Relaxed structures: R-3m CuGaO2(01-12) on Fm-3m PbF2(110)

4 cells of CuGaO2(01-12) on 3 of PbF2(110), with [2-1-10] along [001]; the film is strained by +4.6% and −0.4% in the plane and −1.8% along its normal. The learned potential PET-MAD placed the film on the substrate, for up to three pairs of terminations. DFT then relaxed up to 6 Å on each side of the interface, with the rest of the substrate held and the rest of the film rigid, and the same atoms of each slab alone.

The interface (36 Cu, 54 F, 36 Ga, 72 O and 27 Pb atoms), relaxed in r2SCAN+rVV10:
225
Lattice="0 5.8937 0 -12.5025 0 0 0 0 51.84" pbc="T T F"
Pb -8.353 5.891 6.618
Pb -4.185 5.891 6.618
Pb -0.018 5.891 6.618
F -10.417 1.389 6.681
F -6.25 1.389 6.681
F -2.082 1.389 6.681
F -10.419 4.497 6.66
F -6.251 4.497 6.66
F -2.084 4.497 6.66
F -8.336 1.4 8.522
F -4.168 1.4 8.522
F -0.001 1.4 8.522
Pb -10.422 2.947 8.498
Pb -6.255 2.947 8.498
Pb -2.087 2.947 8.498
F -8.339 4.49 8.517
F -4.171 4.49 8.517
F -0.004 4.49 8.517
F -10.419 1.457 10.736
F -6.252 1.457 10.736
F -2.084 1.457 10.736
F -10.416 4.429 10.728
F -6.248 4.429 10.728
F -2.081 4.429 10.728
Pb -8.34 5.891 10.743
Pb -4.172 5.891 10.743
Pb -0.005 5.891 10.743
F -8.335 1.473 12.8
F -4.168 1.473 12.8
F 0 1.473 12.8
Pb -10.419 2.947 12.8
Pb -6.251 2.947 12.8
Pb -2.084 2.947 12.8
F -8.335 4.42 12.8
F -4.168 4.42 12.8
F 0 4.42 12.8
Pb -8.335 0 14.884
Pb -4.168 0 14.884
Pb 0 0 14.884
F -10.419 1.473 14.884
F -6.251 1.473 14.884
F -2.084 1.473 14.884
F -10.419 4.42 14.884
F -6.251 4.42 14.884
F -2.084 4.42 14.884
F -8.335 1.473 16.968
F -4.168 1.473 16.968
F 0 1.473 16.968
Pb -10.419 2.947 16.968
Pb -6.251 2.947 16.968
Pb -2.084 2.947 16.968
F -8.335 4.42 16.968
F -4.168 4.42 16.968
F 0 4.42 16.968
Pb -4.154 0.012 19.014
F -6.21 1.401 18.96
F -6.237 4.484 18.973
Pb -8.335 5.87 18.997
Pb -12.501 0.033 19.143
F -10.521 1.56 19.131
F -10.499 4.438 19.069
F -2.053 1.594 19.153
F -1.998 4.319 19.201
F -8.344 4.295 20.886
F -8.395 1.48 21
F -4.193 4.274 20.964
F -4.211 1.325 21.104
Pb -6.26 2.929 21.108
Pb -10.371 2.926 21.216
Pb -2.146 3.121 21.215
F -12.353 4.393 21.31
F -12.343 1.399 21.351
F -2.091 5.461 22.083
F -6.224 4.482 22.906
Pb -4.293 0.08 23.046
F -6.264 1.384 22.985
Pb -8.17 5.868 23.003
Pb -0.095 5.885 23.253
F -10.193 2.012 23.63
F -3.736 2.345 23.624
F -10.396 5.002 23.724
O -8.375 0.703 25.241
O -2.092 0.794 25.207
O -8.396 3.725 25.151
O -2.071 3.8 25.189
Ga -9.577 2.232 25.481
Ga -3.286 2.317 25.507
Cu -6.561 3.754 25.643
Ga -9.635 5.122 25.632
Cu -0.29 3.727 25.674
Cu -6.543 0.733 25.767
Ga -3.17 5.215 25.781
Cu -0.321 0.838 25.876
O -10.935 0.746 26.027
O -4.625 0.768 25.956
O -10.954 3.669 26.019
O -4.633 3.776 25.967
O -9.289 2.229 27.509
O -3.042 2.269 27.516
O -9.296 5.16 27.568
O -3.015 5.215 27.657
Cu -7.455 2.25 27.941
Ga -4.343 3.719 27.947
Ga -10.533 0.765 27.96
Ga -4.321 0.806 27.956
Cu -1.213 2.254 28.005
Ga -10.561 3.683 27.961
Cu -7.444 5.173 27.962
Cu -1.18 5.204 28.083
O -11.873 2.231 28.416
O -5.617 2.252 28.391
O -11.847 5.181 28.42
O -5.602 5.205 28.397
O -10.192 0.772 29.893
O -3.948 0.786 29.89
O -10.195 3.707 29.893
O -3.949 3.716 29.884
Cu -8.356 0.771 30.346
Cu -2.105 0.771 30.346
Ga -11.482 2.244 30.346
Ga -5.23 2.244 30.346
Cu -8.356 3.718 30.346
Cu -2.105 3.718 30.346
Ga -11.482 5.191 30.346
Ga -5.23 5.191 30.346
O -6.503 0.764 30.841
O -0.252 0.764 30.841
O -6.503 3.711 30.841
O -0.252 3.711 30.841
O -10.977 2.254 32.265
O -4.725 2.254 32.265
O -10.977 5.201 32.265
O -4.725 5.201 32.265
Ga -12.248 0.771 32.758
Ga -5.997 0.771 32.758
Cu -9.123 2.244 32.757
Cu -2.872 2.244 32.757
Ga -12.248 3.717 32.758
Ga -5.997 3.717 32.758
Cu -9.123 5.191 32.757
Cu -2.872 5.191 32.757
O -7.27 2.238 33.252
O -1.018 2.238 33.252
O -7.27 5.184 33.252
O -1.018 5.184 33.252
O -11.743 0.781 34.676
O -5.492 0.781 34.676
O -11.743 3.728 34.676
O -5.492 3.728 34.676
Cu -9.89 0.771 35.168
Cu -3.638 0.771 35.168
Ga -6.764 2.244 35.169
Ga -0.513 2.244 35.169
Cu -9.89 3.718 35.168
Cu -3.638 3.718 35.168
Ga -6.764 5.191 35.169
Ga -0.513 5.191 35.169
O -8.036 0.764 35.663
O -1.785 0.764 35.663
O -8.036 3.711 35.663
O -1.785 3.711 35.663
O -6.259 2.254 37.087
O -0.008 2.254 37.087
O -6.259 5.201 37.087
O -0.008 5.201 37.087
Ga -7.531 0.771 37.58
Ga -1.279 0.771 37.58
Cu -10.656 2.244 37.579
Cu -4.405 2.244 37.579
Ga -7.531 3.717 37.58
Ga -1.279 3.717 37.58
Cu -10.656 5.191 37.579
Cu -4.405 5.191 37.579
O -8.803 2.238 38.074
O -2.552 2.238 38.074
O -8.803 5.184 38.074
O -2.552 5.184 38.074
O -7.026 0.781 39.499
O -0.774 0.781 39.499
O -7.026 3.728 39.499
O -0.774 3.728 39.499
Cu -11.423 0.771 39.991
Cu -5.172 0.771 39.991
Ga -8.297 2.244 39.991
Ga -2.046 2.244 39.991
Cu -11.423 3.718 39.991
Cu -5.172 3.718 39.991
Ga -8.297 5.191 39.991
Ga -2.046 5.191 39.991
O -9.57 0.764 40.486
O -3.319 0.764 40.486
O -9.57 3.711 40.486
O -3.319 3.711 40.486
O -7.9 2.24 41.948
O -1.648 2.24 41.948
O -7.9 5.187 41.948
O -1.648 5.187 41.948
Cu -12.313 2.236 42.332
Cu -6.061 2.236 42.332
Cu -12.313 5.183 42.332
Cu -6.061 5.183 42.332
Ga -9.169 0.768 42.411
Ga -2.917 0.768 42.411
Ga -9.169 3.715 42.411
Ga -2.917 3.715 42.411
O -10.473 2.24 42.76
O -4.222 2.24 42.76
O -10.473 5.187 42.76
O -4.222 5.187 42.76
O -8.893 0.765 44.412
O -2.642 0.765 44.412
O -8.893 3.712 44.412
O -2.642 3.712 44.412
Cu -6.991 0.765 44.714
Cu -0.74 0.765 44.714
Ga -10.323 2.243 44.678
Ga -4.072 2.243 44.678
Cu -6.991 3.712 44.714
Cu -0.74 3.712 44.714
Ga -10.323 5.19 44.678
Ga -4.072 5.19 44.678
O -11.405 0.769 45.176
O -5.154 0.769 45.176
O -11.405 3.716 45.176
O -5.154 3.716 45.176

The strained slab of R-3m CuGaO2(01-12) alone (36 Cu, 36 Ga and 72 O atoms), relaxed in r2SCAN+rVV10:
144
Lattice="0 5.8937 0 -12.5025 0 0 0 0 33.6" pbc="T T F"
O -8.361 0.773 6.804
O -2.11 0.774 6.804
O -8.361 3.72 6.804
O -2.11 3.721 6.804
Cu -6.522 0.771 7.263
Cu -0.271 0.77 7.262
Ga -9.444 2.248 7.299
Ga -3.192 2.248 7.299
Cu -6.522 3.719 7.262
Cu -0.272 3.721 7.263
Ga -9.444 5.195 7.3
Ga -3.193 5.195 7.3
O -10.872 0.773 7.567
O -4.62 0.772 7.567
O -10.872 3.72 7.567
O -4.62 3.72 7.567
O -9.293 2.246 9.22
O -3.042 2.246 9.221
O -9.293 5.193 9.221
O -3.042 5.193 9.221
Ga -10.594 0.774 9.568
Ga -4.342 0.774 9.569
Cu -7.453 2.243 9.636
Cu -1.202 2.248 9.637
Ga -10.594 3.721 9.569
Ga -4.343 3.721 9.568
Cu -7.452 5.193 9.636
Cu -1.201 5.189 9.635
O -11.865 2.247 10.019
O -5.614 2.247 10.019
O -11.865 5.194 10.018
O -5.613 5.195 10.018
O -10.207 0.775 11.508
O -3.956 0.775 11.508
O -10.207 3.722 11.509
O -3.956 3.723 11.509
Cu -8.362 0.774 11.966
Cu -2.111 0.774 11.966
Ga -11.487 2.248 11.966
Ga -5.236 2.248 11.966
Cu -8.362 3.721 11.966
Cu -2.111 3.721 11.966
Ga -11.487 5.194 11.966
Ga -5.236 5.194 11.966
O -6.508 0.768 12.461
O -0.257 0.768 12.461
O -6.508 3.715 12.461
O -0.257 3.715 12.461
O -10.982 2.258 13.885
O -4.731 2.258 13.885
O -10.982 5.205 13.885
O -4.731 5.205 13.885
Ga -12.254 0.774 14.378
Ga -6.003 0.774 14.378
Cu -9.129 2.248 14.377
Cu -2.877 2.248 14.377
Ga -12.254 3.721 14.378
Ga -6.003 3.721 14.378
Cu -9.129 5.195 14.377
Cu -2.877 5.195 14.377
O -7.275 2.241 14.872
O -1.024 2.241 14.872
O -7.275 5.188 14.872
O -1.024 5.188 14.872
O -11.749 0.784 16.296
O -5.498 0.784 16.296
O -11.749 3.731 16.296
O -5.498 3.731 16.296
Cu -9.895 0.774 16.788
Cu -3.644 0.774 16.788
Ga -6.77 2.248 16.789
Ga -0.518 2.248 16.789
Cu -9.895 3.721 16.788
Cu -3.644 3.721 16.788
Ga -6.77 5.194 16.789
Ga -0.518 5.194 16.789
O -8.042 0.768 17.283
O -1.791 0.768 17.283
O -8.042 3.715 17.283
O -1.791 3.715 17.283
O -6.264 2.258 18.708
O -0.013 2.258 18.708
O -6.264 5.205 18.708
O -0.013 5.205 18.708
Ga -7.536 0.774 19.2
Ga -1.285 0.774 19.2
Cu -10.662 2.248 19.2
Cu -4.411 2.248 19.2
Ga -7.536 3.721 19.2
Ga -1.285 3.721 19.2
Cu -10.662 5.195 19.2
Cu -4.411 5.195 19.2
O -8.809 2.241 19.695
O -2.557 2.241 19.695
O -8.809 5.188 19.695
O -2.557 5.188 19.695
O -7.031 0.784 21.119
O -0.78 0.784 21.119
O -7.031 3.731 21.119
O -0.78 3.731 21.119
Cu -11.429 0.774 21.611
Cu -5.178 0.774 21.611
Ga -8.303 2.248 21.611
Ga -2.052 2.248 21.611
Cu -11.429 3.721 21.611
Cu -5.178 3.721 21.611
Ga -8.303 5.194 21.611
Ga -2.052 5.194 21.611
O -9.575 0.768 22.106
O -3.324 0.768 22.106
O -9.575 3.715 22.106
O -3.324 3.715 22.106
O -7.905 2.244 23.568
O -1.654 2.244 23.568
O -7.905 5.191 23.568
O -1.654 5.191 23.568
Ga -9.174 0.771 24.032
Ga -2.923 0.771 24.032
Cu -12.318 2.24 23.953
Cu -6.067 2.24 23.953
Ga -9.174 3.718 24.032
Ga -2.923 3.718 24.032
Cu -12.318 5.187 23.953
Cu -6.067 5.187 23.953
O -10.479 2.244 24.38
O -4.228 2.244 24.38
O -10.479 5.191 24.38
O -4.228 5.191 24.38
O -8.899 0.768 26.032
O -2.648 0.768 26.032
O -8.899 3.715 26.032
O -2.648 3.715 26.032
Cu -6.997 0.769 26.334
Cu -0.746 0.769 26.334
Ga -10.329 2.247 26.298
Ga -4.077 2.247 26.298
Cu -6.997 3.716 26.334
Cu -0.746 3.716 26.334
Ga -10.329 5.194 26.298
Ga -4.077 5.194 26.298
O -11.411 0.773 26.796
O -5.16 0.773 26.796
O -11.411 3.72 26.796
O -5.16 3.72 26.796
